Relaxed surfaces of Y2Si2O7 (C2/m)

Miller indices refer to the conventional cell with roughly a = 6.9 Å, b = 9.0 Å, c = 4.7 Å, beta = 101.7°. A slab's termination, or an adsorbate's site, needn't be the most stable one. Unless it was free, the lattice is the bulk crystal's, which may come from another functional.

A (010) slab (21 O, 6 Si and 6 Y atoms), relaxed in r2SCAN:
33
Lattice="4.733 0 0 1.409 6.7382 0 0 0 27.7714" pbc="T T F"
Y 0 0 7.895
O 1.564 1.538 7.958
O 4.578 5.2 7.958
Si 2.35 1.907 9.319
O 3.071 3.369 9.301
Si 3.792 4.831 9.319
O 3.619 0.868 9.474
O 2.523 5.87 9.474
O 1.419 1.795 10.671
O 4.723 4.943 10.671
Y 0 0 11.205
Y 0.705 3.369 12.11
O 4 1.61 12.553
O 2.142 5.128 12.553
O 2.367 0 13.886
Si 3.07 1.485 13.886
O 1.863 2.556 13.886
O 4.279 4.182 13.886
Si 3.072 5.254 13.886
O 4 1.61 15.218
O 2.142 5.128 15.218
Y 0.705 3.369 15.661
Y 0 0 16.566
O 1.419 1.795 17.1
O 4.723 4.943 17.1
O 3.619 0.868 18.297
O 2.523 5.87 18.297
Si 2.35 1.907 18.452
O 3.071 3.369 18.47
Si 3.792 4.831 18.452
O 1.564 1.538 19.814
O 4.578 5.2 19.814
Y 0 0 19.877

A (131) slab (35 O, 10 Si and 10 Y atoms), relaxed in r2SCAN:
55
Lattice="6.9135 0 0 0.2953 9.1127 0 0 0 26.6291" pbc="T T F"
O 1.027 6.443 7.894
O 3.87 6.588 7.872
O 4.669 3.366 8.192
Y 5.864 6.902 8.543
Si 2.466 6.314 8.627
O 2.053 2.377 9.108
Si 3.391 3.341 9.189
Y 6.441 2.996 9.521
O 2.71 4.859 9.476
O 4.71 9.067 9.51
O 2.364 7.321 9.942
O 6.311 5.236 9.959
O 6.889 0.731 10.085
Y 2.314 0.373 10.244
O 4.23 2.778 10.499
Si 5.529 0.065 10.681
O 6.062 7.532 10.896
Si 6.139 5.953 11.418
O 6.803 3.161 11.795
Y 2.594 6.118 11.854
O 5.038 0.755 12.063
O 4.746 5.441 12.065
O 2.633 8.47 12.293
O 0.454 5.906 12.446
Y 4.624 3.187 12.535
O 2.435 3.838 12.511
Si 1.045 3.125 12.953
O 1.379 1.55 13.315
Si 2.009 9.088 13.676
O 0.618 8.376 14.118
Y 5.343 9.026 14.094
O 2.599 6.307 14.183
O 0.42 3.744 14.336
O 4.633 2.346 14.566
O 5.221 6.772 14.564
Y 0.459 6.095 14.775
O 3.164 9.052 14.834
Si 3.827 6.26 15.211
O 3.905 4.682 15.733
Si 4.143 3.035 15.949
O 5.441 0.323 16.13
Y 0.444 2.728 16.385
O 2.782 2.37 16.544
O 0.689 4.892 16.688
O 3.655 6.978 16.67
Y 3.231 0.105 17.108
O 5.257 3.146 17.119
O 0.343 7.354 17.153
Si 6.576 8.872 17.44
O 0.705 0.724 17.521
Si 0.587 5.899 18.002
Y 4.102 5.311 18.087
O 5.298 8.848 18.438
O 2.027 5.77 18.735
O 6.097 5.625 18.757

A (11-2) slab (35 O, 10 Si and 10 Y atoms), relaxed in r2SCAN with the first 17 atoms held:
55
Lattice="5.6625 0 0 2.1175 11.1693 0 0 0 26.1485" pbc="T T F"
Y 5.785 4.671 11.502
O 5.514 6.899 11.619
Si 6.523 10.803 11.697
Si 4.264 7.783 12.185
O 3.155 0.519 12.263
Y 2.885 2.747 12.379
O 7.399 10.206 12.938
O 1.838 4.656 12.964
O 3.301 6.806 13.074
O 4.865 3.406 13.211
O 4.764 8.957 13.185
Y 3.718 10.866 13.769
O 1.33 1.925 13.886
Si 2.338 5.829 13.964
Si 5.742 2.809 14.452
O 6.751 6.714 14.53
Y 6.48 8.942 14.646
O 3.248 0.021 7.147
Y 3.492 1.951 7.933
O 2.562 3.832 8.278
O 2.78 8.324 8.435
O 5.349 8.036 8.649
Y 4.511 10.147 8.594
O 5.396 2.025 8.773
O 4.016 5.883 9.094
Si 3.94 7.463 9.122
O 2.066 0.962 9.432
Si 2.903 4.73 9.534
Si 0.679 1.623 9.991
O 1.65 5.603 10.105
Y 6.919 7.82 10.091
O 6.017 9.781 10.546
O 3.749 3.978 10.728
O 3.501 8.082 10.745
O 1.151 2.851 10.939
O 5.549 0.579 10.971
O 4.598 1.865 15.177
O 5.451 10.761 15.21
O 3.101 5.531 15.403
O 2.853 9.634 15.421
O 6.248 3.831 15.602
O 4.953 8.009 16.043
Y 5.345 5.792 16.058
Si 3.806 0.82 16.158
Si 3.699 8.882 16.615
O 2.419 1.481 16.716
Si 2.662 6.15 17.027
O 2.586 7.73 17.054
O 4.751 0.418 17.376
O 1.254 5.576 17.5
Y 2.091 3.466 17.554
O 3.822 5.289 17.713
O 4.04 9.781 17.871
Y 0.993 0.492 18.215
O 1.237 2.422 19.001

A (130) slab (28 O, 8 Si and 8 Y atoms), relaxed in r2SCAN:
44
Lattice="4.733 0 0 2.1135 11.0623 0 0 0 25.5964" pbc="T T F"
O 1.277 5.916 7.292
O 1.871 3.111 8.079
Y 4.882 4.407 8.065
O 2.928 9.244 8.23
Y 6.159 7.631 8.511
O 1.855 0.587 9.247
Si 2.381 2.154 9.242
O 3.972 2.271 9.413
Si 3.679 9.978 9.436
O 4.522 5.991 9.508
O 5.046 9.169 9.768
O 2.435 7.286 10.462
O 1.708 2.721 10.713
Si 3.677 6.32 10.848
O 2.813 10.088 10.826
Y 4.761 1.103 11.181
O 3.033 4.937 11.438
Y 6.032 8.766 11.771
Si 2.443 3.535 11.979
O 4.645 6.952 11.997
O 3.624 2.569 12.473
O 5.463 10.832 12.456
O 1.109 1.086 13.123
O 1.383 3.885 13.141
Si 2.29 0.12 13.617
O 2.202 7.765 13.6
Y 5.548 5.952 13.825
O 3.814 9.78 14.158
Y 4.705 2.552 14.416
Si 3.17 8.398 14.748
O 4.034 4.629 14.77
O 3.025 0.934 14.883
O 4.411 7.431 15.134
O 1.8 5.548 15.828
O 2.324 8.726 16.088
O 0.761 1.384 16.183
Si 3.168 4.74 16.161
O 2.878 3.068 16.349
Si 2.352 1.501 16.354
Y 5.421 7.087 17.086
O 3.919 5.473 17.366
O 2.862 0.544 17.518
Y 6.698 10.31 17.532
O 5.57 8.801 18.304

A (31-1) slab (35 O, 10 Si and 10 Y atoms), relaxed in r2SCAN with the first 17 atoms held:
55
Lattice="6.9135 0 0 -3.0905 9.6807 0 0 0 24.9808" pbc="T T F"
O 0.667 6.156 10.7
Y 3.723 8.377 10.762
Si 0.277 7.729 10.903
Si 3.841 5.049 11.935
Y 0.395 4.4 12.076
O 3.451 6.622 12.138
O 4.774 1.602 12.204
O 2.611 4.07 12.33
O -0.019 7.986 12.49
O 0.443 2.221 12.651
O 5.193 4.69 12.777
O 3.425 9.351 12.842
Y 2.658 1.891 12.905
Si 6.126 1.242 13.046
Si -0.314 8.244 14.078
Y 3.153 7.595 14.219
O 2.386 0.135 14.281
O 0.751 7.441 7.946
Y -1.341 8.408 7.978
O 4.464 0.313 8.088
O 2.718 5.148 8.206
O -1.542 5.968 8.162
O 1.499 0.862 8.338
O 4.801 3.391 8.457
O 3.382 8.156 8.513
Si 1.81 8.533 8.48
Y 0.635 5.176 8.606
Si 4.234 4.884 8.691
Si 1.129 1.667 9.707
Y 4.608 1.718 9.763
O 0.7 3.278 9.77
O -1.08 8.157 10.137
O 1.514 8.583 10.25
O -0.214 0.873 10.258
O 4.262 4.966 10.366
O 2.47 1.517 10.679
O 0.583 4.774 14.302
O 5.705 1.326 14.615
O 3.267 5.419 14.723
O -1.551 7.39 14.731
O 1.043 7.815 14.844
O 2.353 3.014 15.211
Y 5.359 4.573 15.218
Si 1.924 4.625 15.274
Si 5.733 1.407 16.289
Y 2.418 1.115 16.375
O 5.165 2.901 16.524
Si -1.848 7.44 16.501
O 3.495 7.817 16.467
O 1.554 5.43 16.643
O 4.595 0.323 16.818
O 0.336 1.144 16.775
O -1.411 5.979 16.893
Y 1.304 7.564 17.003
O -0.788 8.531 17.035
